Relaxed structures from a DFT study of the aqueous equilibrium [SiO2(C2H3O2)(OH)]²⁻ + C2H4O2 + H2O ⇌ [Si(C2H3O2)2(OH)4]²⁻; ligand, in any protonation state: acetate

They can include metastable forms and fragments. Learned potentials proposed many of the starting structures.

A dissolved species (4 C, 10 H, 8 O and 1 Si atoms, charge -2, singlet), relaxed in B3LYP-D4 in a continuum of water:
23
pbc="F F F"
Si -1.206 1.262 0.15
O -0.162 0.034 1.327
C 1.096 -0.089 1.545
C 1.498 -1.302 2.357
O 1.971 0.698 1.115
H 0.795 -1.464 3.187
H 1.446 -2.188 1.702
H 2.523 -1.206 2.738
O -0.621 -1.767 -1.23
C 0.063 -0.806 -1.654
C 1.177 -1.048 -2.65
O -0.091 0.413 -1.288
H 2.141 -0.949 -2.123
H 1.157 -0.287 -3.443
H 1.113 -2.053 -3.087
O -2.331 -0.059 0.02
O -2.01 2.22 -1.073
O -2.019 1.892 1.564
O 0.053 2.431 0.251
H -1.895 -0.848 -0.359
H -2.822 1.774 -1.345
H -2.774 1.334 1.791
H 0.896 2.006 0.504

A dissolved species (4 C, 10 H, 8 O and 1 Si atoms, charge -2, singlet), relaxed in B3LYP-D4 in a continuum of water:
23
pbc="F F F"
Si 1.123 1.132 -0.098
O -0.584 0.583 0.758
C -0.945 0.655 1.986
C -2.228 -0.078 2.322
O -0.315 1.27 2.877
H -2.534 0.102 3.36
H -3.029 0.235 1.636
H -2.071 -1.159 2.17
O 0.559 -0.302 -1.398
C 0.356 -1.562 -1.266
C -0.254 -2.25 -2.468
O 0.609 -2.214 -0.227
H -1.323 -1.982 -2.518
H 0.218 -1.897 -3.396
H -0.168 -3.342 -2.39
O 1.38 2.415 1.027
O 1.901 -0.075 0.866
O 0.126 2.139 -1.134
O 2.563 1.392 -1.054
H -0.227 1.627 -1.872
H 2.399 2.072 -1.72
H 1.528 -0.959 0.679
H 0.915 2.198 1.859

A dissolved species (4 C, 10 H, 8 O and 1 Si atoms, charge -2, singlet), relaxed in B3LYP-D4 in a continuum of water:
23
pbc="F F F"
Si -0.195 0.156 -0.328
O -1.814 0.293 0.699
C -2.103 -0.115 1.885
C -3.465 0.313 2.388
O -1.35 -0.81 2.6
H -4.239 0.02 1.662
H -3.492 1.411 2.469
H -3.687 -0.13 3.367
O 1.381 0.016 -1.407
C 2.626 -0.031 -1.081
C 3.575 -0.237 -2.243
O 3.062 0.083 0.083
H 3.446 0.58 -2.97
H 4.618 -0.27 -1.906
H 3.323 -1.176 -2.761
O -1.085 -0.693 -1.597
O 0.622 1.093 0.901
O -0.627 1.655 -1.136
O 0.227 -1.388 0.408
H -1.068 -1.64 -1.411
H 1.544 0.783 0.949
H -1.197 1.469 -1.892
H -0.105 -1.383 1.324

A dissolved species with 12 outer waters (4 C, 34 H, 20 O and 1 Si atoms, charge -2, singlet), relaxed in B3LYP-D4 in a continuum of water:
59
pbc="F F F"
Si -0.255 -0.122 -0.584
O 0.641 -1.185 0.799
C 1.871 -1.218 1.197
C 2.196 -2.291 2.207
O 2.749 -0.425 0.802
H 1.683 -2.057 3.153
H 1.818 -3.264 1.861
H 3.277 -2.346 2.386
O 0.652 -3.163 -1.563
C 1.302 -2.195 -2.027
C 2.511 -2.429 -2.901
O 1.024 -0.967 -1.786
H 3.411 -2.301 -2.277
H 2.555 -1.683 -3.706
H 2.514 -3.444 -3.316
O -1.308 -1.498 -0.759
O -0.941 0.73 -1.957
O -1.28 0.572 0.652
O 0.927 1.12 -0.402
H -0.79 -2.304 -0.962
H -1.626 0.215 -2.412
H -2.052 0.017 0.88
H 1.758 0.757 -0.028
O -1.226 -2.526 2.386
H -0.972 -2.127 3.25
H -0.59 -2.118 1.754
O -3.135 -1.24 -2.668
H -2.514 -1.41 -1.904
H -3.925 -0.852 -2.263
O -0.318 1.091 3.126
H 0.448 1.701 3.047
H -0.607 0.895 2.196
O -2.116 3.147 0.691
H -1.842 2.191 0.706
H -2.244 3.311 -0.271
O 0.471 4.496 -2.199
H 0.748 5.416 -2.325
H 0.611 4.292 -1.239
O -3.412 -1.055 1.661
H -2.677 -1.642 1.978
H -3.742 -0.617 2.459
O -0.414 -1.122 4.653
H -1.115 -0.955 5.3
H -0.338 -0.277 4.132
O 1.777 2.926 2.769
H 1.729 3.66 3.399
H 1.401 3.284 1.925
O -2.061 3.221 -2.104
H -1.666 2.314 -2.036
H -1.282 3.797 -2.242
O 0.626 3.594 0.373
H -0.334 3.62 0.596
H 0.742 2.641 0.063
O 1.334 -5.781 -1.92
H 1.101 -4.823 -1.841
H 1.065 -6.026 -2.818
O 0.819 2.032 -3.627
H 0.796 2.921 -3.221
H 0.223 1.501 -3.044
